Relaxed structures: Fm-3m TaC(100) on Fm-3m Pb(111)

8 cells of TaC(100) on 7 of Pb(111), with [01-1] along [1-21]; the film is strained by −2.5% and −3.5% in the plane and +0.9% along its normal. The learned potential PET-MAD placed the film on the substrate, for up to three pairs of terminations. DFT then relaxed up to 6 Å on each side of the interface, with the rest of the substrate held and the rest of the film rigid, and the same atoms of each slab alone.

The interface (48 C, 35 Pb and 48 Ta atoms), relaxed in r2SCAN+rVV10:
131
Lattice="0 6.0779 0 -12.2817 -3.0389 0 0 0 40.32" pbc="T T F"
Pb -12.27 -1.01 7.347
Pb -8.761 -1.01 7.347
Pb -5.252 -1.01 7.347
Pb -10.516 2.028 7.347
Pb -7.007 2.028 7.347
Pb -3.498 2.028 7.347
Pb -1.743 5.067 7.347
Pb -12.281 -3.037 10.103
Pb -10.526 0.002 10.103
Pb -7.017 0.002 10.103
Pb -3.508 0.002 10.103
Pb -8.771 3.041 10.103
Pb -5.262 3.041 10.103
Pb -1.753 3.041 10.103
Pb -10.527 -2.026 13.027
Pb -8.773 1.013 13.027
Pb -5.264 1.013 13.027
Pb -1.754 1.013 13.027
Pb -7.018 4.052 13.027
Pb -3.509 4.052 13.027
Pb 0 4.052 13.027
Pb -10.52 1.915 15.81
Pb -7.012 1.945 15.768
Pb -3.51 1.947 15.769
Pb -0.02 1.919 15.81
Pb -8.803 -1.142 15.857
Pb -5.285 -1.147 15.868
Pb -1.756 4.932 15.858
Pb -7.024 -0.208 18.617
Pb -3.565 -0.195 18.608
Pb -10.511 -0.232 18.696
Pb -0.057 5.871 18.673
Pb -8.793 2.807 18.776
Pb -5.265 2.791 18.811
Pb -1.749 2.791 18.79
C -11.38 -0.265 21.529
C -8.31 -0.265 21.544
C -5.239 -0.265 21.549
C -2.167 -0.265 21.548
C -11.378 2.774 21.535
C -8.309 2.773 21.511
C -5.239 2.773 21.498
C -2.168 2.774 21.507
Ta -9.85 -1.782 21.715
Ta -9.848 1.253 21.716
Ta -6.778 1.251 21.713
Ta -3.698 1.25 21.713
Ta -0.627 1.252 21.716
Ta -6.78 4.298 21.707
Ta -3.699 4.298 21.706
Ta -0.626 4.295 21.712
C -9.843 -1.785 23.832
C -9.844 1.253 23.833
C -6.773 1.252 23.829
C -3.702 1.252 23.829
C -0.632 1.252 23.833
C -6.773 4.294 23.826
C -3.702 4.294 23.825
C -0.632 4.293 23.831
Ta -11.377 -0.266 23.887
Ta -8.307 -0.266 23.884
Ta -5.237 -0.266 23.88
Ta -2.168 -0.266 23.883
Ta -11.38 2.773 23.886
Ta -8.31 2.773 23.882
Ta -5.238 2.773 23.878
Ta -2.166 2.773 23.881
Ta -9.844 -1.786 26.061
C -11.379 -0.267 26.129
C -8.308 -0.267 26.128
C -5.237 -0.267 26.127
C -2.167 -0.267 26.129
Ta -9.842 1.254 26.061
Ta -6.772 1.254 26.057
Ta -3.703 1.254 26.057
Ta -0.633 1.253 26.06
C -11.378 2.772 26.129
C -8.307 2.772 26.126
C -5.238 2.772 26.123
C -2.168 2.772 26.125
Ta -6.774 4.291 26.059
Ta -3.704 4.291 26.059
Ta -0.633 4.292 26.061
C -9.843 -1.787 28.351
Ta -11.379 -0.267 28.351
Ta -8.308 -0.267 28.351
Ta -5.238 -0.267 28.351
Ta -2.167 -0.267 28.351
C -9.843 1.252 28.351
C -6.773 1.252 28.351
C -3.703 1.252 28.351
C -0.632 1.252 28.351
Ta -11.379 2.772 28.351
Ta -8.308 2.772 28.351
Ta -5.238 2.772 28.351
Ta -2.167 2.772 28.351
C -6.773 4.291 28.351
C -3.703 4.291 28.351
C -0.632 4.291 28.351
Ta -9.845 -1.785 30.54
Ta -9.845 1.254 30.54
Ta -6.774 1.254 30.54
Ta -3.704 1.254 30.54
Ta -0.633 1.254 30.54
Ta -6.774 4.293 30.54
Ta -3.704 4.293 30.54
Ta -0.633 4.293 30.54
C -11.38 -0.265 30.622
C -8.31 -0.265 30.622
C -5.239 -0.265 30.622
C -2.169 -0.265 30.622
C -11.38 2.774 30.622
C -8.31 2.774 30.622
C -5.239 2.774 30.622
C -2.169 2.774 30.622
Ta -11.375 -0.262 32.699
Ta -8.305 -0.262 32.699
Ta -5.234 -0.262 32.699
Ta -2.164 -0.262 32.699
Ta -11.375 2.777 32.699
Ta -8.305 2.777 32.699
Ta -5.234 2.777 32.699
Ta -2.164 2.777 32.699
C -9.841 -1.781 32.953
C -9.841 1.258 32.953
C -6.77 1.258 32.953
C -3.7 1.258 32.953
C -0.629 1.258 32.953
C -6.77 4.296 32.953
C -3.7 4.296 32.953
C -0.629 4.296 32.953

The strained slab of Fm-3m TaC(100) alone (48 C and 48 Ta atoms), relaxed in r2SCAN+rVV10:
96
Lattice="0 6.0779 0 -12.2817 -3.0389 0 0 0 25.6" pbc="T T F"
C -11.376 -0.305 7.08
C -8.305 -0.305 7.08
C -5.235 -0.305 7.08
C -2.164 -0.305 7.08
C -11.376 2.734 7.08
C -8.305 2.734 7.08
C -5.235 2.734 7.08
C -2.164 2.734 7.08
Ta -9.84 -1.825 7.32
Ta -9.84 1.214 7.32
Ta -6.77 1.214 7.32
Ta -3.7 1.214 7.32
Ta -0.629 1.214 7.32
Ta -6.77 4.253 7.32
Ta -3.7 4.253 7.32
Ta -0.629 4.253 7.32
C -9.84 -1.825 9.405
C -9.84 1.214 9.405
C -6.769 1.214 9.405
C -3.699 1.214 9.405
C -0.628 1.214 9.405
C -6.769 4.253 9.405
C -3.699 4.253 9.405
C -0.628 4.253 9.405
Ta -11.375 -0.306 9.477
Ta -8.305 -0.306 9.477
Ta -5.234 -0.306 9.477
Ta -2.164 -0.306 9.477
Ta -11.375 2.733 9.477
Ta -8.305 2.733 9.477
Ta -5.234 2.733 9.477
Ta -2.164 2.733 9.477
Ta -9.84 -1.828 11.636
Ta -9.84 1.211 11.636
Ta -6.77 1.211 11.636
Ta -3.699 1.211 11.636
Ta -0.629 1.211 11.636
Ta -6.77 4.25 11.636
Ta -3.699 4.25 11.636
Ta -0.629 4.25 11.636
C -11.375 -0.308 11.709
C -8.305 -0.308 11.709
C -5.235 -0.308 11.709
C -2.164 -0.308 11.709
C -11.375 2.731 11.709
C -8.305 2.731 11.709
C -5.235 2.731 11.709
C -2.164 2.731 11.709
C -9.841 -1.826 13.928
Ta -11.376 -0.306 13.928
Ta -8.306 -0.306 13.928
Ta -5.235 -0.306 13.928
Ta -2.165 -0.306 13.928
C -9.841 1.213 13.928
C -6.77 1.213 13.928
C -3.7 1.213 13.928
C -0.629 1.213 13.928
Ta -11.376 2.733 13.928
Ta -8.306 2.733 13.928
Ta -5.235 2.733 13.928
Ta -2.165 2.733 13.928
C -6.77 4.252 13.928
C -3.7 4.252 13.928
C -0.629 4.252 13.928
Ta -9.842 -1.824 16.118
Ta -9.842 1.215 16.118
Ta -6.772 1.215 16.118
Ta -3.701 1.215 16.118
Ta -0.631 1.215 16.118
Ta -6.772 4.254 16.118
Ta -3.701 4.254 16.118
Ta -0.631 4.254 16.118
C -11.377 -0.304 16.199
C -8.307 -0.304 16.199
C -5.237 -0.304 16.199
C -2.166 -0.304 16.199
C -11.377 2.735 16.199
C -8.307 2.735 16.199
C -5.237 2.735 16.199
C -2.166 2.735 16.199
Ta -11.373 -0.301 18.276
Ta -8.302 -0.301 18.276
Ta -5.232 -0.301 18.276
Ta -2.161 -0.301 18.276
Ta -11.373 2.738 18.276
Ta -8.302 2.738 18.276
Ta -5.232 2.738 18.276
Ta -2.161 2.738 18.276
C -9.838 -1.821 18.53
C -9.838 1.219 18.53
C -6.768 1.218 18.53
C -3.697 1.218 18.53
C -0.627 1.218 18.53
C -6.768 4.257 18.53
C -3.697 4.257 18.53
C -0.627 4.257 18.53
